Relaxed structures from a DFT study of these cases, among others:
- the reaction Y(CH3)2* + F* + Al(CH3)3(g) → Y(CH3)3* + AlF(CH3)2(g) at a top Y atom (originally bonded to 8 F) on YF3(010)
- the etch reaction YF3(s) + 3 CH4(g) → Y(CH3)3(g) + 3 HF(g) of bulk YF3 (Pnma)
- the reaction Y* + 3 F* + 3 Al(CH3)3(g) → Y vacancy + Y(CH3)3(g) + 3 AlF(CH3)2(g) at a top Y atom (originally bonded to 8 F) on YF3(010)
- a top Y atom (originally bonded to 8 F) carrying 2 CH3 (the surface has 2 F fewer) on YF3(010)
- a top Y atom (originally bonded to 8 F) carrying 3 CH3 (the surface has 3 F fewer) on YF3(010)
- the reaction Y* + 3 F* + 3 CH4(g) → Y vacancy + Y(CH3)3(g) + 3 HF(g) at a top Y atom (originally bonded to 8 F) on YF3(010)
- the reaction Y(CH3)2* + F* + CH4(g) → Y(CH3)3* + HF(g) at a top Y atom (originally bonded to 8 F) on YF3(010)
- the reaction Y(CH3)3* → Y vacancy + Y(CH3)3(g) at a top Y atom (originally bonded to 8 F) on YF3(010)

They can include metastable forms and reference structures, such as a clean host or a free molecule. Learned potentials proposed many of the starting structures, and made any amorphous part.

A slab (C3F105H9Y36), relaxed in r2SCAN+rVV10 with the first 36 atoms held:
153
Lattice="13.0249 0 0 4.3416 12.7437 0 0 0 30" pbc="T T F"
F 1.567 1.014 6
F 5.909 1.014 6
F 10.25 1.014 6
F 4.946 4.2 6
F 9.287 4.2 6
F 13.629 4.2 6
F 5.909 7.386 6
F 10.25 7.386 6
F 14.592 7.386 6
F 4.946 10.572 6
F 9.287 10.572 6
F 13.629 10.572 6
F 3.89 0.137 7.216
F 8.231 0.137 7.216
F 12.573 0.137 7.216
F 2.623 3.323 7.216
F 6.965 3.323 7.216
F 11.306 3.323 7.216
F 3.889 6.509 7.216
F 8.231 6.509 7.216
F 12.573 6.509 7.216
F 6.965 9.695 7.216
F 11.306 9.695 7.216
F 15.648 9.695 7.216
Y 4.694 2.387 7.258
Y 9.035 2.386 7.258
Y 13.377 2.387 7.258
Y 6.161 5.572 7.258
Y 10.502 5.572 7.258
Y 14.844 5.572 7.258
Y 4.694 8.758 7.258
Y 9.035 8.758 7.258
Y 13.377 8.758 7.258
Y 6.161 11.944 7.258
Y 10.502 11.944 7.258
Y 14.844 11.944 7.258
F 1.616 1.052 8.569
F 5.971 1.066 8.566
F 10.296 1.058 8.569
F 4.894 4.243 8.57
F 13.576 4.242 8.57
F 9.233 4.25 8.581
F 5.96 7.425 8.579
F 10.299 7.426 8.577
F 14.643 7.429 8.571
F 4.895 10.612 8.571
F 9.244 10.605 8.576
F 13.573 10.619 8.569
F 3.821 2.128 9.378
F 12.488 2.138 9.377
F 8.168 2.165 9.409
F 2.696 5.33 9.378
F 7.035 5.338 9.414
F 11.375 5.324 9.384
F 3.826 8.507 9.387
F 8.163 8.508 9.404
F 12.502 8.517 9.384
F 7.044 11.686 9.385
F 11.376 11.708 9.391
F 15.716 11.698 9.385
Y 2.459 0.81 10.676
Y 11.139 0.827 10.682
Y 6.808 0.856 10.679
F 1.792 3.028 10.659
F 6.123 3.058 10.683
F 10.471 3.051 10.714
Y 4.027 3.999 10.665
Y 8.396 4.046 10.722
Y 12.726 4.002 10.676
F 4.708 6.223 10.713
F 9.054 6.243 10.725
F 13.4 6.225 10.683
Y 2.461 7.205 10.683
Y 6.792 7.214 10.706
Y 11.164 7.196 10.683
F 6.142 9.412 10.695
F 10.494 9.421 10.708
F 14.828 9.425 10.667
Y 4.053 10.388 10.679
Y 8.407 10.382 10.698
Y 12.738 10.398 10.682
F 4.726 12.587 10.667
F 9.069 12.605 10.679
F 13.403 12.619 10.675
F 2.655 5.298 11.95
F 3.799 2.109 11.965
F 12.522 2.096 11.95
F 8.153 2.196 12.005
F 6.991 5.338 12.022
F 11.368 5.304 11.958
F 3.829 8.522 11.968
F 8.192 8.505 12.011
F 12.54 8.509 11.958
F 7.042 11.681 11.972
F 11.401 11.746 11.971
F 15.733 11.698 11.974
F 1.628 1.017 12.797
F 5.966 1.104 12.798
F 10.293 1.052 12.79
F 4.835 4.171 12.792
F 13.561 4.189 12.771
F 5.943 7.442 12.849
F 10.392 7.428 12.808
F 14.684 7.453 12.786
F 4.917 10.603 12.8
F 13.596 10.618 12.782
F 9.251 10.675 12.795
F 9.214 4.323 12.905
H 7.917 6.613 13.564
F 12.695 6.452 14.007
F 11.363 9.818 14.022
F 12.585 0.106 14.147
Y 4.624 2.336 14.117
Y 13.366 2.333 14.094
Y 9.066 2.427 14.135
F 2.557 3.282 14.138
F 11.306 3.27 14.067
Y 5.917 5.536 14.144
Y 14.799 5.541 14.076
F 3.817 6.46 14.057
Y 13.375 8.748 14.105
Y 4.656 8.776 14.117
Y 9.252 8.821 14.132
Y 6.195 11.902 14.116
Y 14.843 11.946 14.104
Y 10.544 12.002 14.099
F 3.903 0.125 14.153
F 8.25 0.175 14.177
Y 10.65 5.583 14.162
F 7.053 9.692 14.23
F 15.638 9.696 14.157
F 6.955 3.401 14.254
C 8.285 6.528 14.584
H 8.349 5.497 14.941
F 13.545 4.183 15.34
H 7.718 7.12 15.307
F 1.587 0.98 15.364
F 5.896 1.047 15.379
F 10.303 0.993 15.361
F 4.775 4.143 15.395
F 14.584 7.362 15.359
F 4.951 10.564 15.374
F 9.424 10.632 15.413
F 13.622 10.567 15.36
F 5.608 7.349 15.469
C 10.85 7.632 15.857
C 9.586 4.027 16.066
H 11.824 8.088 16.115
H 9.728 3.016 16.489
H 10.492 4.51 16.479
H 10.875 6.705 16.46
H 10.155 8.241 16.466
H 8.761 4.456 16.647

A slab (C3F105H9Y36), relaxed in r2SCAN+rVV10 with the first 36 atoms held:
153
Lattice="13.0249 0 0 4.3416 12.7437 0 0 0 30" pbc="T T F"
F 1.567 1.014 6
F 5.909 1.014 6
F 10.25 1.014 6
F 4.946 4.2 6
F 9.287 4.2 6
F 13.629 4.2 6
F 5.909 7.386 6
F 10.25 7.386 6
F 14.592 7.386 6
F 4.946 10.572 6
F 9.287 10.572 6
F 13.629 10.572 6
F 3.89 0.137 7.216
F 8.231 0.137 7.216
F 12.573 0.137 7.216
F 2.623 3.323 7.216
F 6.965 3.323 7.216
F 11.306 3.323 7.216
F 3.889 6.509 7.216
F 8.231 6.509 7.216
F 12.573 6.509 7.216
F 6.965 9.695 7.216
F 11.306 9.695 7.216
F 15.648 9.695 7.216
Y 4.694 2.387 7.258
Y 9.035 2.386 7.258
Y 13.377 2.387 7.258
Y 6.161 5.572 7.258
Y 10.502 5.572 7.258
Y 14.844 5.572 7.258
Y 4.694 8.758 7.258
Y 9.035 8.758 7.258
Y 13.377 8.758 7.258
Y 6.161 11.944 7.258
Y 10.502 11.944 7.258
Y 14.844 11.944 7.258
F 1.613 1.057 8.569
F 5.96 1.052 8.568
F 10.312 1.065 8.566
F 4.893 4.243 8.57
F 9.236 4.243 8.571
F 13.57 4.251 8.577
F 5.958 7.43 8.571
F 10.3 7.426 8.584
F 14.644 7.429 8.573
F 4.892 10.617 8.571
F 9.237 10.613 8.572
F 13.585 10.604 8.576
F 3.809 2.136 9.375
F 8.164 2.132 9.376
F 12.506 2.161 9.405
F 2.69 5.322 9.383
F 7.041 5.333 9.378
F 11.369 5.34 9.416
F 3.822 8.519 9.389
F 8.163 8.512 9.387
F 12.505 8.505 9.411
F 7.033 11.698 9.388
F 11.385 11.686 9.384
F 15.72 11.704 9.39
Y 2.457 0.828 10.681
Y 6.803 0.813 10.673
Y 11.15 0.849 10.676
F 1.79 3.049 10.701
F 6.136 3.031 10.656
F 10.464 3.059 10.692
Y 4.044 4 10.674
Y 8.372 4.005 10.667
Y 12.728 4.044 10.709
F 4.716 6.227 10.679
F 9.053 6.227 10.722
F 13.39 6.241 10.711
Y 2.48 7.196 10.673
Y 6.801 7.21 10.681
Y 11.135 7.211 10.729
F 6.144 9.427 10.676
F 10.482 9.41 10.699
F 14.833 9.421 10.708
Y 4.056 10.396 10.689
Y 8.397 10.391 10.682
Y 12.746 10.382 10.695
F 4.722 12.618 10.677
F 9.068 12.589 10.667
F 13.411 12.604 10.674
F 3.839 2.096 11.949
F 6.995 5.307 11.945
F 8.147 2.115 11.954
F 12.496 2.189 12.004
F 2.696 5.31 11.961
F 11.331 5.333 12.028
F 3.843 8.505 11.972
F 8.179 8.513 11.963
F 12.521 8.521 12.028
F 7.05 11.706 11.983
F 11.386 11.686 11.969
F 15.747 11.742 11.97
F 5.972 1.018 12.795
F 1.609 1.066 12.791
F 10.314 1.094 12.789
F 4.89 4.183 12.762
F 9.152 4.192 12.821
F 13.58 4.312 12.845
F 14.684 7.408 12.768
F 6 7.463 12.79
F 4.917 10.615 12.788
F 9.261 10.605 12.797
F 13.597 10.686 12.792
F 10.3 7.435 12.901
H 12.464 6.022 13.706
F 4.018 6.424 13.993
F 15.717 9.829 14.023
Y 4.69 2.338 14.094
Y 8.979 2.341 14.103
Y 13.395 2.435 14.118
F 2.65 3.301 14.064
F 6.912 3.284 14.123
Y 6.118 5.537 14.064
Y 1.959 5.6 14.138
F 8.158 6.476 14.057
Y 4.687 8.748 14.12
Y 8.977 8.767 14.117
Y 13.596 8.843 14.123
Y 10.539 11.905 14.113
Y 6.15 11.962 14.11
Y 14.891 12.005 14.102
F 3.884 0.127 14.161
F 8.255 0.121 14.163
F 12.598 0.178 14.16
F 11.269 3.391 14.232
Y 10.231 5.526 14.198
F 6.938 9.697 14.166
F 11.423 9.734 14.239
C 12.561 6.578 14.639
H 11.761 7.315 14.758
F 15.167 7.586 15.247
F 4.899 4.179 15.346
F 1.584 1.047 15.364
F 5.934 0.983 15.363
F 10.262 1.048 15.375
F 13.824 4.156 15.434
F 5.891 7.352 15.365
F 4.933 10.579 15.366
F 9.286 10.577 15.362
F 13.792 10.62 15.426
H 12.614 5.949 15.527
C 9.055 4.112 15.953
C 9.858 7.455 16.029
H 8.336 4.88 16.272
H 8.644 3.197 16.418
H 10.473 8.296 16.381
H 8.851 7.625 16.46
H 9.952 4.284 16.573
H 10.229 6.609 16.623

A slab (C3F105H9Y36), relaxed in r2SCAN+rVV10 with the first 36 atoms held:
153
Lattice="13.0249 0 0 4.3416 12.7437 0 0 0 30" pbc="T T F"
F 1.567 1.014 6
F 5.909 1.014 6
F 10.25 1.014 6
F 4.946 4.2 6
F 9.287 4.2 6
F 13.629 4.2 6
F 5.909 7.386 6
F 10.25 7.386 6
F 14.592 7.386 6
F 4.946 10.572 6
F 9.287 10.572 6
F 13.629 10.572 6
F 3.89 0.137 7.216
F 8.231 0.137 7.216
F 12.573 0.137 7.216
F 2.623 3.323 7.216
F 6.965 3.323 7.216
F 11.306 3.323 7.216
F 3.889 6.509 7.216
F 8.231 6.509 7.216
F 12.573 6.509 7.216
F 6.965 9.695 7.216
F 11.306 9.695 7.216
F 15.648 9.695 7.216
Y 4.694 2.387 7.258
Y 9.035 2.386 7.258
Y 13.377 2.387 7.258
Y 6.161 5.572 7.258
Y 10.502 5.572 7.258
Y 14.844 5.572 7.258
Y 4.694 8.758 7.258
Y 9.035 8.758 7.258
Y 13.377 8.758 7.258
Y 6.161 11.944 7.258
Y 10.502 11.944 7.258
Y 14.844 11.944 7.258
F 1.613 1.057 8.569
F 5.96 1.053 8.568
F 10.312 1.065 8.566
F 4.894 4.242 8.57
F 9.236 4.244 8.571
F 13.57 4.251 8.577
F 5.958 7.43 8.571
F 10.3 7.426 8.585
F 14.643 7.428 8.573
F 4.892 10.617 8.571
F 9.237 10.612 8.572
F 13.585 10.604 8.576
F 3.809 2.135 9.375
F 8.165 2.133 9.377
F 12.506 2.162 9.405
F 2.691 5.321 9.382
F 7.041 5.333 9.379
F 11.369 5.339 9.417
F 3.822 8.518 9.388
F 8.162 8.511 9.387
F 12.505 8.504 9.412
F 7.033 11.698 9.388
F 11.384 11.686 9.384
F 15.72 11.704 9.39
Y 2.457 0.827 10.681
Y 6.803 0.814 10.673
Y 11.15 0.85 10.675
F 1.79 3.048 10.7
F 6.137 3.032 10.656
F 10.465 3.06 10.692
Y 4.044 3.999 10.674
Y 8.373 4.006 10.668
Y 12.729 4.044 10.71
F 4.717 6.226 10.68
F 9.054 6.228 10.723
F 13.391 6.24 10.71
Y 2.479 7.195 10.671
Y 6.799 7.21 10.682
Y 11.135 7.211 10.73
F 6.144 9.426 10.675
F 10.483 9.409 10.698
F 14.833 9.421 10.708
Y 4.056 10.396 10.689
Y 8.397 10.39 10.682
Y 12.745 10.382 10.694
F 4.723 12.616 10.676
F 9.068 12.588 10.667
F 13.411 12.605 10.673
F 3.839 2.095 11.948
F 6.998 5.31 11.948
F 8.147 2.118 11.954
F 12.496 2.188 12.004
F 2.696 5.308 11.96
F 11.333 5.335 12.031
F 3.842 8.502 11.971
F 8.177 8.513 11.963
F 12.521 8.522 12.029
F 7.049 11.704 11.983
F 11.385 11.686 11.968
F 15.747 11.744 11.969
F 5.972 1.019 12.795
F 1.608 1.064 12.792
F 10.314 1.096 12.788
F 4.892 4.18 12.763
F 9.154 4.195 12.823
F 13.582 4.31 12.845
F 14.683 7.406 12.765
F 6 7.464 12.794
F 4.917 10.61 12.788
F 9.262 10.602 12.798
F 13.596 10.689 12.79
F 10.299 7.437 12.903
H 12.469 6.015 13.714
F 4.02 6.416 13.987
F 15.714 9.835 14.011
Y 4.689 2.336 14.095
Y 8.98 2.343 14.102
Y 13.395 2.433 14.12
F 2.651 3.298 14.063
F 6.914 3.284 14.126
Y 6.119 5.536 14.066
Y 1.959 5.599 14.136
F 8.159 6.479 14.068
Y 4.675 8.742 14.123
Y 8.972 8.767 14.118
Y 13.599 8.847 14.12
Y 10.54 11.903 14.113
Y 6.149 11.958 14.11
Y 14.89 12.008 14.1
F 3.883 0.124 14.159
F 8.256 0.122 14.162
F 12.598 0.177 14.159
F 11.271 3.393 14.232
Y 10.234 5.53 14.202
F 6.937 9.697 14.17
F 11.431 9.739 14.238
C 12.57 6.575 14.644
H 11.777 7.32 14.754
F 15.187 7.599 15.236
F 4.899 4.177 15.347
F 1.584 1.043 15.364
F 5.932 0.981 15.364
F 10.265 1.051 15.374
F 13.825 4.154 15.433
F 5.884 7.348 15.368
F 4.926 10.575 15.365
F 9.287 10.575 15.361
F 13.796 10.621 15.426
H 12.61 5.951 15.536
C 9.06 4.109 15.957
C 9.873 7.461 16.029
H 8.328 4.862 16.282
H 8.675 3.186 16.426
H 10.531 8.269 16.377
H 8.88 7.676 16.472
H 9.959 4.3 16.571
H 10.202 6.594 16.618

A slab (C3F105H9Y36), relaxed in r2SCAN+rVV10 with the first 36 atoms held:
153
Lattice="13.0249 0 0 4.3416 12.7437 0 0 0 30" pbc="T T F"
F 1.567 1.014 6
F 5.909 1.014 6
F 10.25 1.014 6
F 4.946 4.2 6
F 9.287 4.2 6
F 13.629 4.2 6
F 5.909 7.386 6
F 10.25 7.386 6
F 14.592 7.386 6
F 4.946 10.572 6
F 9.287 10.572 6
F 13.629 10.572 6
F 3.89 0.137 7.216
F 8.231 0.137 7.216
F 12.573 0.137 7.216
F 2.623 3.323 7.216
F 6.965 3.323 7.216
F 11.306 3.323 7.216
F 3.889 6.509 7.216
F 8.231 6.509 7.216
F 12.573 6.509 7.216
F 6.965 9.695 7.216
F 11.306 9.695 7.216
F 15.648 9.695 7.216
Y 4.694 2.387 7.258
Y 9.035 2.386 7.258
Y 13.377 2.387 7.258
Y 6.161 5.572 7.258
Y 10.502 5.572 7.258
Y 14.844 5.572 7.258
Y 4.694 8.758 7.258
Y 9.035 8.758 7.258
Y 13.377 8.758 7.258
Y 6.161 11.944 7.258
Y 10.502 11.944 7.258
Y 14.844 11.944 7.258
F 1.613 1.058 8.569
F 5.96 1.052 8.568
F 10.312 1.064 8.566
F 4.893 4.243 8.57
F 9.236 4.243 8.572
F 13.571 4.251 8.577
F 5.959 7.43 8.57
F 10.3 7.426 8.584
F 14.643 7.428 8.574
F 4.892 10.618 8.571
F 9.237 10.613 8.572
F 13.585 10.604 8.576
F 3.809 2.137 9.376
F 8.163 2.132 9.377
F 12.506 2.161 9.405
F 2.69 5.322 9.384
F 7.04 5.332 9.378
F 11.37 5.34 9.415
F 3.822 8.519 9.388
F 8.163 8.512 9.386
F 12.505 8.504 9.412
F 7.032 11.699 9.389
F 11.384 11.685 9.385
F 15.72 11.704 9.39
Y 2.457 0.829 10.681
Y 6.802 0.812 10.674
Y 11.149 0.849 10.676
F 6.136 3.032 10.658
F 1.79 3.05 10.701
F 10.463 3.056 10.691
Y 4.043 4.002 10.674
Y 8.372 4.004 10.667
Y 12.728 4.044 10.709
F 4.716 6.228 10.679
F 9.051 6.227 10.72
F 13.391 6.24 10.713
Y 2.479 7.197 10.674
Y 6.802 7.209 10.68
Y 11.134 7.21 10.729
F 6.145 9.427 10.677
F 10.482 9.41 10.699
F 14.834 9.421 10.707
Y 4.057 10.397 10.688
Y 8.396 10.391 10.682
Y 12.746 10.38 10.696
F 4.722 12.618 10.678
F 9.068 12.589 10.667
F 13.412 12.602 10.674
F 3.84 2.099 11.949
F 6.996 5.308 11.946
F 8.148 2.113 11.953
F 12.494 2.189 12.004
F 2.696 5.312 11.963
F 11.328 5.329 12.022
F 3.845 8.509 11.971
F 8.179 8.513 11.962
F 12.521 8.519 12.028
F 7.051 11.708 11.984
F 11.388 11.685 11.97
F 15.747 11.74 11.971
F 5.971 1.018 12.794
F 1.608 1.068 12.792
F 10.314 1.091 12.79
F 4.887 4.189 12.765
F 9.151 4.191 12.821
F 13.579 4.31 12.847
F 14.689 7.412 12.771
F 6 7.461 12.789
F 4.917 10.62 12.789
F 9.261 10.607 12.797
F 13.599 10.68 12.794
F 10.298 7.433 12.898
H 12.453 6.029 13.685
F 4.014 6.434 14.003
F 15.719 9.821 14.034
Y 4.691 2.34 14.095
Y 8.978 2.338 14.102
Y 13.393 2.434 14.12
F 2.651 3.301 14.067
F 6.91 3.283 14.12
Y 6.118 5.54 14.066
Y 1.955 5.6 14.14
F 8.159 6.478 14.061
Y 4.696 8.752 14.117
Y 8.981 8.768 14.116
Y 13.594 8.839 14.127
Y 10.538 11.906 14.114
Y 6.153 11.965 14.11
Y 14.891 12.002 14.103
F 3.886 0.129 14.161
F 8.254 0.118 14.161
F 12.597 0.178 14.162
F 11.265 3.388 14.233
Y 10.229 5.525 14.2
F 6.94 9.697 14.16
F 11.417 9.729 14.237
C 12.553 6.572 14.624
H 11.76 7.312 14.757
F 4.901 4.182 15.348
F 15.139 7.575 15.262
F 1.586 1.046 15.364
F 5.935 0.985 15.363
F 10.26 1.044 15.375
F 13.822 4.153 15.436
F 5.897 7.356 15.365
F 4.941 10.582 15.368
F 9.283 10.579 15.361
F 13.787 10.62 15.426
H 12.611 5.934 15.506
C 9.048 4.107 15.956
C 9.861 7.457 16.031
H 8.312 4.859 16.276
H 8.661 3.183 16.422
H 10.505 8.272 16.39
H 8.861 7.655 16.464
H 9.942 4.3 16.576
H 10.198 6.591 16.618
